Relaxed structures from a DFT study of Zr on W's site beside an adatom of H in free-standing monolayer 2H-WSe2

They can include metastable forms and reference structures, such as a clean host or a free molecule. Learned potentials proposed many of the starting structures, and made any amorphous part.

A slab (HSe72W35Zr, charge +2, net moment 1 μB), relaxed in r2SCAN+rVV10:
109
Lattice="19.7951 0 0 -9.8975 17.143 0 0 0 19" pbc="T T F"
Se 0 2.034 7.144
Se -8.139 16.128 7.149
Se 3.296 1.905 7.189
Se 6.605 1.906 7.171
Se 9.896 1.905 7.168
Se 13.188 1.906 7.184
Se 16.493 1.91 7.199
Se -1.665 4.809 7.166
Se 1.663 4.813 7.16
Se 4.954 4.764 7.174
Se 8.248 4.762 7.172
Se 11.543 4.76 7.174
Se 14.835 4.765 7.178
Se -3.304 7.629 7.172
Se -0.001 7.633 7.175
Se 3.303 7.631 7.17
Se 6.599 7.616 7.167
Se 9.895 7.614 7.175
Se 13.194 7.617 7.168
Se -4.942 10.465 7.171
Se -1.645 10.478 7.165
Se 1.647 10.478 7.167
Se 4.942 10.464 7.177
Se 8.246 10.467 7.185
Se 11.546 10.464 7.177
Se -6.565 13.296 7.168
Se -3.285 13.323 7.173
Se 0.001 13.328 7.167
Se 3.289 13.327 7.185
Se 6.56 13.292 7.167
Se 9.899 13.325 7.196
Se 8.154 16.135 7.235
Se -4.898 16.175 7.162
Se -1.637 16.186 7.169
Se 1.638 16.189 7.176
Se 4.896 16.177 7.165
W 9.895 0.004 8.841
Zr 0.069 0.053 8.849
W 1.674 2.946 8.845
W 4.954 2.855 8.84
W 8.252 2.855 8.839
W 11.534 2.855 8.844
W -3.311 5.731 8.844
W -0.002 5.728 8.843
W 3.307 5.734 8.84
W 6.6 5.719 8.84
W 9.895 5.711 8.841
W 13.189 5.722 8.842
W -1.654 8.585 8.84
W 1.653 8.583 8.84
W 4.953 8.563 8.842
W 8.241 8.56 8.844
W 11.549 8.561 8.842
W 14.841 8.567 8.841
W -6.588 11.408 8.844
W -3.29 11.418 8.839
W 0.001 11.427 8.839
W 3.289 11.415 8.844
W -4.932 14.275 8.842
W -1.638 14.281 8.839
W 1.633 14.283 8.844
W -6.516 17.117 8.844
W -3.278 17.141 8.839
W 16.358 0.001 8.865
W -1.67 2.941 8.853
W 14.839 2.864 8.851
W 6.582 11.411 8.853
W 9.902 11.417 8.851
W -8.19 14.229 8.851
W 8.182 14.163 8.864
W 4.941 14.281 8.853
W 3.278 17.137 8.852
Se 3.301 1.907 10.497
Se 6.606 1.906 10.507
Se 9.891 1.905 10.515
Se 13.18 1.912 10.514
Se 16.489 1.93 10.515
Se -1.664 4.82 10.526
Se 1.665 4.818 10.524
Se 4.955 4.764 10.506
Se 8.247 4.761 10.507
Se 11.541 4.763 10.509
Se 14.833 4.775 10.513
Se -3.303 7.633 10.511
Se -0.001 7.636 10.506
Se 3.301 7.63 10.511
Se 6.598 7.612 10.516
Se 9.896 7.611 10.509
Se 13.195 7.618 10.515
Se -4.938 10.464 10.51
Se -1.646 10.478 10.513
Se 1.643 10.475 10.515
Se 4.933 10.455 10.515
Se 8.247 10.457 10.514
Se 11.554 10.457 10.513
Se -6.556 13.292 10.523
Se -3.283 13.322 10.507
Se -0.004 13.326 10.514
Se 3.279 13.321 10.509
Se 6.545 13.276 10.548
Se 9.914 13.312 10.516
Se -8.124 16.126 10.548
Se 8.151 16.136 10.45
Se -4.893 16.175 10.521
Se -1.639 16.186 10.51
Se 1.626 16.186 10.515
Se 4.873 16.171 10.548
Se 0.006 2.047 10.555
H 7.758 15.906 11.856

A slab (HSe72W35Zr, charge +2, net moment 3 μB), relaxed in r2SCAN+rVV10:
109
Lattice="19.7951 0 0 -9.8975 17.143 0 0 0 19" pbc="T T F"
Se 0.005 2.045 7.147
Se -8.123 16.123 7.147
Se 3.299 1.904 7.188
Se 6.606 1.907 7.172
Se 9.895 1.906 7.167
Se 13.185 1.907 7.18
Se 16.49 1.913 7.186
Se -1.667 4.818 7.164
Se 1.666 4.823 7.158
Se 4.956 4.766 7.172
Se 8.248 4.761 7.171
Se 11.541 4.762 7.172
Se 14.834 4.767 7.174
Se -3.305 7.632 7.169
Se 0 7.638 7.173
Se 3.304 7.633 7.169
Se 6.599 7.615 7.167
Se 9.895 7.613 7.172
Se 13.193 7.616 7.165
Se -4.94 10.464 7.169
Se -1.645 10.478 7.165
Se 1.646 10.478 7.167
Se 4.94 10.462 7.174
Se 8.245 10.464 7.181
Se 11.547 10.462 7.174
Se -6.558 13.29 7.164
Se -3.283 13.322 7.173
Se 0.001 13.328 7.167
Se 3.285 13.325 7.182
Se 6.555 13.285 7.163
Se 9.903 13.323 7.186
Se -4.887 16.174 7.158
Se -1.635 16.186 7.168
Se 1.634 16.189 7.174
Se 4.885 16.176 7.162
Se 8.146 16.131 7.255
Zr 0.086 0.048 8.835
W 9.894 0.006 8.841
W -1.673 2.943 8.844
W 4.952 2.858 8.839
W 8.253 2.856 8.839
W 11.535 2.857 8.842
W 14.839 2.864 8.845
W 1.673 2.954 8.84
W 0.001 5.735 8.84
W 3.31 5.736 8.839
W 6.601 5.719 8.839
W 9.894 5.712 8.839
W 13.189 5.721 8.839
W 16.482 5.735 8.84
W -1.654 8.585 8.838
W 1.653 8.584 8.839
W 4.953 8.564 8.841
W 8.242 8.559 8.842
W 11.55 8.56 8.84
W 14.84 8.567 8.838
W -3.289 11.417 8.838
W 0 11.428 8.839
W 3.29 11.414 8.843
W 6.581 11.407 8.849
W 9.901 11.418 8.846
W 13.209 11.405 8.84
W -8.186 14.221 8.844
W -4.93 14.275 8.84
W -1.636 14.282 8.839
W 1.634 14.284 8.843
W 4.936 14.278 8.85
W -6.502 17.113 8.841
W -3.274 17.141 8.839
W 3.273 17.138 8.849
W 16.349 0.008 8.856
W 8.183 14.153 8.857
Se 8.146 16.131 10.427
Se 3.3 1.905 10.492
Se 6.606 1.908 10.506
Se 9.893 1.907 10.514
Se 13.18 1.913 10.511
Se 16.487 1.932 10.51
Se 0.007 2.05 10.537
Se -1.666 4.821 10.518
Se 1.667 4.824 10.521
Se 4.956 4.766 10.506
Se 8.248 4.761 10.507
Se 11.541 4.764 10.508
Se 14.833 4.774 10.508
Se -3.305 7.634 10.509
Se -0.001 7.638 10.505
Se 3.302 7.631 10.511
Se 6.598 7.613 10.514
Se 9.897 7.611 10.508
Se 13.194 7.617 10.512
Se -4.938 10.463 10.509
Se -1.646 10.478 10.512
Se 1.643 10.477 10.514
Se 4.934 10.455 10.514
Se 8.247 10.456 10.511
Se 11.552 10.457 10.508
Se -6.554 13.289 10.518
Se -3.282 13.322 10.505
Se -0.002 13.326 10.514
Se 3.278 13.32 10.508
Se 6.543 13.273 10.542
Se 9.917 13.311 10.511
Se -8.117 16.123 10.538
Se -4.885 16.173 10.521
Se -1.637 16.186 10.51
Se 1.624 16.187 10.514
Se 4.869 16.172 10.542
H 7.814 15.94 11.853

A slab (HSe72W35Zr, charge +2, net moment 1 μB), relaxed in r2SCAN+rVV10:
109
Lattice="19.7951 0 0 -9.8975 17.143 0 0 0 19" pbc="T T F"
Se 3.305 1.901 7.712
Se 6.607 1.904 7.688
Se 9.9 1.902 7.672
Se 13.201 1.904 7.677
Se 16.522 1.889 7.707
Se 0.005 2.004 7.676
Se -1.653 4.81 7.659
Se 1.669 4.79 7.683
Se 4.959 4.759 7.686
Se 8.255 4.759 7.678
Se 11.552 4.758 7.678
Se 14.848 4.758 7.677
Se -3.299 7.627 7.678
Se 0.005 7.628 7.68
Se 3.307 7.626 7.674
Se 6.605 7.614 7.676
Se 9.902 7.613 7.678
Se 13.199 7.617 7.672
Se -4.941 10.471 7.679
Se -1.647 10.48 7.672
Se 1.649 10.476 7.672
Se 4.946 10.464 7.674
Se 8.255 10.468 7.686
Se 11.552 10.467 7.687
Se -6.584 13.312 7.7
Se -3.296 13.331 7.689
Se -0.003 13.328 7.672
Se 3.293 13.323 7.681
Se 6.582 13.301 7.683
Se 9.902 13.329 7.712
Se -8.147 16.131 7.676
Se 8.164 16.135 7.676
Se -4.924 16.188 7.7
Se -1.642 16.186 7.679
Se 1.642 16.185 7.678
Se 4.905 16.168 7.659
W 9.899 0.002 9.346
W 11.546 2.848 9.343
W 8.262 2.856 9.348
W 14.855 2.851 9.347
W -3.299 5.72 9.345
W 0 5.724 9.35
W 6.608 5.715 9.348
W 9.903 5.71 9.344
W 13.203 5.718 9.343
W -1.647 8.585 9.344
W 1.658 8.58 9.345
W 4.955 8.567 9.346
W 8.251 8.561 9.348
W 11.554 8.559 9.348
W 14.844 8.568 9.345
W 0.002 11.427 9.344
W 3.296 11.416 9.345
W 1.638 14.276 9.344
W 4.94 14.279 9.35
W 3.294 17.139 9.345
W 3.356 0.003 9.387
W 6.626 -0.001 9.358
W 1.682 2.911 9.368
W 4.964 2.858 9.362
W -1.652 2.96 9.355
W 3.314 5.735 9.351
W -6.584 11.404 9.358
W -3.291 11.42 9.35
W 6.587 11.404 9.351
W 9.904 11.414 9.362
W 8.216 14.229 9.368
W 11.572 14.234 9.387
W -4.935 14.277 9.366
W -1.638 14.281 9.35
Zr -9.86 17.12 9.378
W 6.507 17.092 9.355
Se 3.319 1.927 11.039
Se 6.622 1.909 11.024
Se 9.905 1.903 11.018
Se 13.197 1.905 11.011
Se 16.511 1.895 10.997
Se -1.659 4.822 11.04
Se 1.67 4.811 11.029
Se 4.963 4.772 11.02
Se 8.258 4.762 11.015
Se 11.553 4.757 11.008
Se 14.846 4.76 11.011
Se -3.298 7.627 11.01
Se 0.005 7.634 11.011
Se 3.307 7.633 11.019
Se 6.604 7.615 11.017
Se 9.902 7.609 11.015
Se 13.202 7.612 11.018
Se -4.933 10.459 11.022
Se -1.642 10.477 11.019
Se 1.649 10.476 11.016
Se 4.94 10.462 11.019
Se 8.245 10.457 11.02
Se 11.554 10.452 11.024
Se -6.56 13.278 11.043
Se -3.28 13.321 11.023
Se 0.003 13.325 11.019
Se 3.288 13.321 11.011
Se 6.565 13.29 11.029
Se 9.888 13.304 11.039
Se -4.882 16.184 11.043
Se -1.627 16.184 11.022
Se 1.643 16.184 11.01
Se 4.892 16.167 11.04
Se -0.001 2.047 11.06
Se 8.123 16.119 11.06
Se -8.031 16.064 11.171
H -9.421 16.866 11.341

A slab (HSe72W35Zr, net moment 1 μB), relaxed in r2SCAN+rVV10:
109
Lattice="19.7951 0 0 -9.8975 17.143 0 0 0 19" pbc="T T F"
Se 3.306 1.905 7.711
Se 6.605 1.905 7.691
Se 9.898 1.904 7.681
Se 13.198 1.905 7.681
Se 16.515 1.894 7.711
Se 0.004 2.005 7.668
Se -1.655 4.808 7.667
Se 1.666 4.789 7.691
Se 4.955 4.762 7.691
Se 8.252 4.762 7.683
Se 11.55 4.76 7.683
Se 14.847 4.761 7.681
Se -3.301 7.63 7.682
Se 0.003 7.631 7.684
Se 3.304 7.629 7.679
Se 6.602 7.617 7.684
Se 9.899 7.616 7.683
Se 13.197 7.619 7.681
Se -4.944 10.473 7.685
Se -1.65 10.482 7.681
Se 1.647 10.478 7.681
Se 4.942 10.467 7.679
Se 8.251 10.471 7.692
Se 11.55 10.47 7.691
Se -6.591 13.316 7.707
Se -3.3 13.334 7.694
Se -0.005 13.331 7.681
Se 3.29 13.325 7.684
Se 6.583 13.306 7.691
Se 9.9 13.327 7.711
Se -8.153 16.136 7.669
Se 8.163 16.137 7.668
Se -4.93 16.193 7.706
Se -1.645 16.187 7.684
Se 1.64 16.186 7.682
Se 4.906 16.172 7.667
W 9.897 0 9.349
W 11.547 2.853 9.346
W 14.846 2.857 9.348
W -3.302 5.726 9.348
W 9.901 5.712 9.348
W 13.2 5.716 9.346
W -4.949 8.572 9.349
W -1.649 8.583 9.348
W 1.654 8.579 9.348
W 4.949 8.571 9.349
W -0.001 11.429 9.348
W 3.295 11.421 9.348
W 1.64 14.279 9.348
W 3.287 17.139 9.347
W 3.34 0.01 9.384
W 6.625 0.001 9.36
W -1.649 2.949 9.354
W 1.682 2.901 9.367
W 4.962 2.859 9.363
W 8.256 2.86 9.351
W -0.003 5.731 9.352
W 3.31 5.74 9.353
W 6.606 5.716 9.35
W 8.25 8.564 9.35
W 11.548 8.563 9.351
W -6.586 11.405 9.361
W -3.295 11.425 9.354
W 6.581 11.406 9.353
W 9.902 11.416 9.363
W 8.226 14.236 9.367
W 11.559 14.246 9.384
W -4.937 14.279 9.368
W -1.644 14.284 9.354
W 4.933 14.279 9.351
Zr -9.868 17.126 9.365
W 6.519 17.097 9.354
Se 3.318 1.929 11.037
Se 6.617 1.91 11.024
Se 9.903 1.905 11.015
Se 13.196 1.905 11.012
Se 16.506 1.898 10.993
Se -1.66 4.816 11.034
Se 1.666 4.805 11.023
Se 4.959 4.774 11.018
Se 8.255 4.764 11.016
Se 11.551 4.76 11.01
Se 14.845 4.762 11.012
Se -3.3 7.628 11.013
Se 0.002 7.635 11.014
Se 3.303 7.634 11.02
Se 6.601 7.617 11.015
Se 9.899 7.612 11.016
Se 13.199 7.614 11.016
Se -4.936 10.463 11.023
Se -1.645 10.478 11.019
Se 1.647 10.478 11.015
Se 4.938 10.465 11.02
Se 8.242 10.462 11.018
Se 11.551 10.457 11.025
Se -6.571 13.286 11.036
Se -3.286 13.326 11.025
Se 0 13.329 11.018
Se 3.286 13.324 11.014
Se 6.569 13.298 11.023
Se 9.885 13.305 11.038
Se -4.893 16.191 11.036
Se -1.632 16.186 11.023
Se 1.641 16.186 11.013
Se 4.896 16.172 11.034
Se -0.001 2.042 11.06
Se 8.129 16.123 11.06
Se -8.042 16.073 11.169
H -9.425 16.877 11.333

A slab (HSe72W35Zr, net moment 1 μB), relaxed in r2SCAN+rVV10:
109
Lattice="19.7951 0 0 -9.8975 17.143 0 0 0 19" pbc="T T F"
Se 3.307 1.905 7.207
Se 6.605 1.903 7.2
Se 9.895 1.904 7.2
Se 13.193 1.904 7.212
Se 16.499 1.907 7.23
Se -0.004 2.015 7.169
Se -1.661 4.808 7.193
Se 1.661 4.791 7.203
Se 4.951 4.764 7.201
Se 8.249 4.761 7.199
Se 11.545 4.76 7.204
Se 14.84 4.764 7.205
Se -3.303 7.629 7.202
Se 0 7.632 7.198
Se 3.301 7.63 7.193
Se 6.599 7.616 7.201
Se 9.896 7.615 7.202
Se 13.195 7.618 7.202
Se -4.943 10.47 7.2
Se -1.647 10.479 7.197
Se 1.647 10.477 7.198
Se 4.941 10.466 7.199
Se 8.246 10.47 7.212
Se 11.548 10.466 7.208
Se -6.58 13.309 7.212
Se -3.29 13.326 7.199
Se -0.001 13.33 7.198
Se 3.291 13.326 7.208
Se 6.574 13.301 7.201
Se 9.904 13.32 7.222
Se -8.151 16.13 7.15
Se 8.165 16.146 7.241
Se -4.919 16.184 7.207
Se -1.641 16.185 7.196
Se 1.638 16.188 7.204
Se 4.898 16.174 7.188
Zr 0.101 0.022 8.879
W 3.339 0 8.873
W 9.893 0 8.868
W -1.654 2.939 8.876
W 1.677 2.895 8.87
W 4.956 2.857 8.866
W 8.25 2.859 8.866
W 11.539 2.854 8.87
W 14.841 2.866 8.876
W -3.308 5.73 8.87
W -0.005 5.736 8.867
W 3.308 5.74 8.865
W 6.601 5.712 8.865
W 9.895 5.713 8.867
W 13.194 5.717 8.869
W -4.95 8.573 8.868
W -1.649 8.582 8.866
W 1.652 8.577 8.865
W 4.945 8.568 8.866
W 8.246 8.563 8.87
W 11.546 8.562 8.87
W -6.585 11.407 8.873
W -3.293 11.423 8.867
W 0 11.428 8.865
W 3.294 11.418 8.868
W 6.577 11.407 8.875
W 9.903 11.416 8.879
W -8.223 14.25 8.884
W 8.212 14.185 8.887
W -4.928 14.273 8.871
W -1.644 14.282 8.867
W 1.638 14.281 8.869
W 4.936 14.281 8.875
W -3.274 17.139 8.867
W 3.28 17.134 8.877
W 6.472 17.128 8.88
Se 3.312 1.91 10.532
Se 6.606 1.905 10.531
Se 9.891 1.905 10.535
Se 13.186 1.909 10.537
Se 16.497 1.921 10.527
Se -1.659 4.816 10.549
Se 1.664 4.797 10.531
Se 4.951 4.766 10.529
Se 8.247 4.761 10.532
Se 11.543 4.762 10.533
Se 14.839 4.772 10.538
Se -3.301 7.632 10.533
Se 0.001 7.634 10.533
Se 3.299 7.629 10.537
Se 6.596 7.612 10.532
Se 9.895 7.612 10.535
Se 13.196 7.618 10.536
Se -4.938 10.468 10.539
Se -1.646 10.478 10.535
Se 1.644 10.474 10.534
Se 4.933 10.458 10.54
Se 8.244 10.46 10.537
Se 11.554 10.459 10.539
Se -6.569 13.303 10.54
Se -3.286 13.325 10.537
Se -0.004 13.327 10.536
Se 3.283 13.321 10.533
Se 9.915 13.306 10.548
Se 8.167 16.137 10.473
Se -4.912 16.186 10.533
Se -1.642 16.184 10.537
Se 1.628 16.185 10.537
Se 0.002 2.031 10.579
Se 6.558 13.285 10.556
Se -8.132 16.131 10.606
Se 4.882 16.17 10.568
H 7.692 15.877 11.85

A slab (HSe72W35Zr, net moment 1 μB), relaxed in r2SCAN+rVV10:
109
Lattice="19.7951 0 0 -9.8975 17.143 0 0 0 19" pbc="T T F"
Se 6.601 1.905 7.742
Se 9.901 1.905 7.748
Se -0.003 2.014 7.739
Se 1.659 4.816 7.731
Se 4.951 4.762 7.744
Se 8.248 4.761 7.746
Se 11.547 4.758 7.75
Se -3.301 7.628 7.743
Se 0 7.634 7.746
Se 3.305 7.632 7.746
Se 6.6 7.619 7.745
Se 9.896 7.615 7.746
Se 13.196 7.615 7.747
Se -4.941 10.467 7.739
Se -1.644 10.478 7.742
Se 1.652 10.48 7.745
Se -3.287 13.323 7.743
Se 0.007 13.33 7.746
Se -8.161 16.14 7.734
Se -4.899 16.17 7.727
Se -1.637 16.186 7.744
Se 3.282 1.896 7.778
Se 13.198 1.902 7.767
Se 16.497 1.889 7.812
Se -1.661 4.794 7.757
Se 14.845 4.758 7.763
Se 4.948 10.474 7.754
Se 8.242 10.471 7.759
Se 11.547 10.47 7.751
Se -6.583 13.308 7.753
Se 3.299 13.329 7.764
Se 6.586 13.317 7.784
Se 9.887 13.327 7.777
Se 8.152 16.134 7.755
Se 1.647 16.187 7.756
Se 4.931 16.187 7.806
W 9.896 0 9.415
W 13.161 0.003 9.441
W -1.663 2.916 9.44
W 4.954 2.858 9.41
W 8.248 2.854 9.41
W 11.542 2.858 9.422
W 14.832 2.863 9.442
W 1.653 2.962 9.422
W -3.305 5.742 9.421
W 0.007 5.738 9.417
W 3.306 5.73 9.411
W 6.597 5.715 9.41
W 9.897 5.712 9.411
W 13.191 5.716 9.416
W -4.947 8.572 9.411
W -1.652 8.58 9.411
W 1.651 8.582 9.412
W 4.953 8.571 9.415
W 8.248 8.562 9.416
W 11.546 8.564 9.412
W -6.58 11.406 9.413
W -3.294 11.421 9.409
W 0.002 11.427 9.412
W 3.294 11.419 9.422
W 6.587 11.408 9.435
W 9.897 11.411 9.424
W 11.569 14.241 9.428
W -4.927 14.278 9.411
W -1.641 14.278 9.41
W 1.642 14.28 9.423
W -6.512 17.09 9.416
W -3.283 17.14 9.409
Zr 9.873 17.137 9.44
W 8.231 14.235 9.462
W 4.932 14.263 9.45
W 6.566 17.124 9.492
Se 3.292 1.898 11.054
Se 6.601 1.904 11.076
Se 9.89 1.906 11.082
Se 13.176 1.915 11.104
Se 0.017 2.032 11.131
Se 16.494 1.968 11.107
Se -1.655 4.818 11.094
Se 1.665 4.825 11.101
Se 4.952 4.762 11.076
Se 8.246 4.76 11.074
Se 11.541 4.766 11.082
Se 14.838 4.784 11.089
Se -3.301 7.639 11.085
Se 0 7.64 11.079
Se 3.303 7.63 11.078
Se 6.599 7.612 11.081
Se 9.899 7.612 11.079
Se 13.196 7.62 11.078
Se -4.937 10.467 11.081
Se -1.647 10.478 11.078
Se 1.643 10.473 11.084
Se 4.938 10.459 11.093
Se 8.249 10.454 11.09
Se 11.557 10.46 11.08
Se -6.568 13.301 11.081
Se -3.286 13.321 11.076
Se -0.006 13.325 11.083
Se 3.273 13.308 11.1
Se 6.576 13.288 11.119
Se 9.92 13.291 11.101
Se -8.13 16.136 11.121
Se 4.832 16.146 11.127
Se -4.891 16.169 11.095
Se -1.644 16.185 11.076
Se 1.615 16.182 11.096
Se 8.326 16.059 11.263
H 6.817 16.758 11.273

A slab (HSe72W35Zr, charge +1), relaxed in r2SCAN+rVV10:
109
Lattice="19.7951 0 0 -9.8975 17.143 0 0 0 19" pbc="T T F"
Se 3.306 1.907 7.709
Se 6.607 1.903 7.686
Se 9.895 1.902 7.675
Se 13.198 1.904 7.678
Se 16.523 1.886 7.714
Se 0 2.004 7.677
Se -1.655 4.814 7.658
Se 1.667 4.788 7.689
Se 4.953 4.759 7.688
Se 8.251 4.761 7.678
Se 11.55 4.758 7.679
Se 14.845 4.757 7.679
Se -3.301 7.627 7.68
Se 0.001 7.629 7.681
Se 3.304 7.629 7.673
Se 6.603 7.614 7.679
Se 9.897 7.613 7.678
Se 13.196 7.619 7.675
Se -4.946 10.471 7.679
Se -1.651 10.483 7.674
Se 1.647 10.475 7.675
Se 4.94 10.463 7.673
Se 8.251 10.47 7.689
Se 11.551 10.466 7.686
Se -6.594 13.316 7.706
Se -3.299 13.331 7.686
Se -0.008 13.328 7.674
Se 3.289 13.323 7.68
Se 6.583 13.302 7.69
Se 9.897 13.322 7.708
Se -8.155 16.135 7.667
Se 8.16 16.137 7.677
Se -4.933 16.191 7.705
Se -1.646 16.187 7.679
Se 1.64 16.184 7.68
Se 4.899 16.165 7.658
W 9.896 -0.001 9.345
W 11.544 2.848 9.343
W 8.255 2.86 9.348
W 14.852 2.851 9.347
W -3.303 5.719 9.345
W -0.005 5.727 9.35
W 6.605 5.713 9.347
W 9.901 5.71 9.344
W 13.2 5.718 9.343
W -1.65 8.587 9.344
W 1.654 8.576 9.345
W 4.95 8.568 9.346
W 8.25 8.563 9.347
W 11.546 8.56 9.348
W 14.844 8.57 9.345
W -3.297 11.423 9.349
W -0.001 11.427 9.344
W 3.295 11.419 9.345
W -1.645 14.283 9.349
W 1.635 14.274 9.344
W 4.932 14.28 9.35
W 3.291 17.14 9.345
W 3.334 0.012 9.384
W 6.624 0.001 9.357
W 1.683 2.899 9.368
W 4.966 2.855 9.361
W -1.648 2.969 9.354
W 3.31 5.743 9.351
W 6.577 11.4 9.351
W 9.905 11.411 9.362
W 13.207 11.402 9.357
W 8.228 14.233 9.368
W 11.55 14.246 9.384
W -4.933 14.275 9.364
Zr -9.86 17.119 9.376
W 6.501 17.081 9.354
Se 3.321 1.931 11.039
Se 6.621 1.907 11.024
Se 9.9 1.902 11.014
Se 13.195 1.905 11.01
Se 16.513 1.892 10.99
Se -1.661 4.826 11.041
Se 1.667 4.807 11.023
Se 4.958 4.772 11.016
Se 8.255 4.764 11.014
Se 11.551 4.757 11.007
Se 14.843 4.759 11.01
Se -3.3 7.627 11.008
Se 0 7.635 11.011
Se 3.303 7.635 11.02
Se 6.602 7.614 11.014
Se 9.897 7.608 11.014
Se 13.198 7.615 11.014
Se -4.938 10.461 11.021
Se -1.646 10.48 11.017
Se 1.646 10.476 11.013
Se 4.934 10.461 11.02
Se 8.242 10.459 11.017
Se 11.554 10.452 11.024
Se -6.572 13.285 11.032
Se -3.284 13.322 11.023
Se -0.003 13.325 11.016
Se 3.284 13.321 11.011
Se 6.566 13.292 11.022
Se 9.883 13.298 11.04
Se -4.894 16.188 11.032
Se -1.632 16.185 11.02
Se 1.64 16.184 11.008
Se 4.886 16.165 11.041
Se -0.006 2.046 11.059
Se 8.121 16.122 11.059
Se -8.042 16.07 11.17
H -9.422 16.882 11.342

A slab (HSe72W35Zr, charge +1, net moment 2 μB), relaxed in r2SCAN+rVV10:
109
Lattice="19.7951 0 0 -9.8975 17.143 0 0 0 19" pbc="T T F"
Se 3.304 1.901 7.715
Se 6.604 1.906 7.692
Se 9.901 1.905 7.678
Se 13.198 1.904 7.68
Se 16.511 1.897 7.706
Se 0.008 2.006 7.669
Se -1.654 4.804 7.67
Se 1.666 4.792 7.685
Se 4.958 4.762 7.689
Se 8.253 4.76 7.682
Se 11.55 4.761 7.681
Se 14.848 4.762 7.681
Se -3.3 7.629 7.681
Se 0.004 7.631 7.683
Se 3.305 7.627 7.679
Se 6.602 7.617 7.68
Se 9.902 7.616 7.682
Se 13.199 7.617 7.678
Se -4.942 10.473 7.684
Se -1.648 10.48 7.679
Se 1.646 10.478 7.677
Se 4.945 10.468 7.679
Se 8.253 10.469 7.689
Se 11.549 10.471 7.692
Se -6.584 13.312 7.701
Se -3.299 13.334 7.695
Se -0.002 13.331 7.679
Se 3.292 13.324 7.683
Se 6.58 13.304 7.685
Se 9.903 13.332 7.715
Se -8.147 16.133 7.678
Se 8.165 16.134 7.669
Se -4.923 16.189 7.701
Se -1.642 16.187 7.684
Se 1.64 16.187 7.68
Se 4.91 16.174 7.67
W 9.898 0.003 9.349
W 11.549 2.854 9.346
W 14.846 2.858 9.349
W -3.301 5.728 9.348
W 9.901 5.713 9.347
W 13.201 5.715 9.346
W -1.649 8.581 9.348
W 1.656 8.581 9.348
W 4.951 8.57 9.348
W 8.25 8.562 9.35
W 14.845 8.57 9.349
W -0.001 11.429 9.348
W 3.294 11.418 9.348
W 1.642 14.281 9.348
W 3.287 17.138 9.348
W 3.359 0.001 9.387
W 6.625 0 9.361
W -1.655 2.939 9.355
W 1.679 2.914 9.368
W 4.959 2.862 9.364
W 8.26 2.857 9.351
W 0.001 5.73 9.352
W 3.312 5.734 9.353
W 6.608 5.717 9.35
W 11.554 8.562 9.351
W -6.585 11.406 9.361
W -3.292 11.422 9.354
W 6.588 11.409 9.353
W 9.898 11.418 9.364
W -8.219 14.234 9.387
W 8.214 14.233 9.367
W -4.94 14.281 9.369
W -1.64 14.283 9.354
W 4.936 14.278 9.352
Zr -9.871 17.128 9.367
W 6.525 17.107 9.355
Se 3.316 1.926 11.037
Se 6.617 1.912 11.024
Se 9.906 1.905 11.018
Se 13.196 1.905 11.014
Se 16.502 1.902 11.001
Se -1.659 4.813 11.033
Se 1.667 4.81 11.03
Se 4.962 4.775 11.021
Se 8.257 4.762 11.016
Se 11.551 4.76 11.011
Se 14.846 4.764 11.014
Se -3.3 7.629 11.015
Se 0.004 7.635 11.015
Se 3.305 7.632 11.019
Se 6.602 7.618 11.018
Se 9.902 7.612 11.016
Se 13.201 7.612 11.018
Se -4.934 10.461 11.024
Se -1.643 10.476 11.02
Se 1.647 10.478 11.018
Se 4.94 10.466 11.019
Se 8.244 10.459 11.021
Se 11.551 10.457 11.024
Se -6.562 13.279 11.046
Se -3.284 13.325 11.024
Se 0.003 13.328 11.02
Se 3.288 13.322 11.014
Se 6.565 13.295 11.029
Se 9.888 13.309 11.037
Se -4.883 16.187 11.046
Se -1.629 16.186 11.024
Se 1.641 16.187 11.014
Se 4.9 16.174 11.033
Se 0.003 2.044 11.062
Se 8.129 16.119 11.061
Se -8.035 16.068 11.168
H -9.422 16.873 11.331
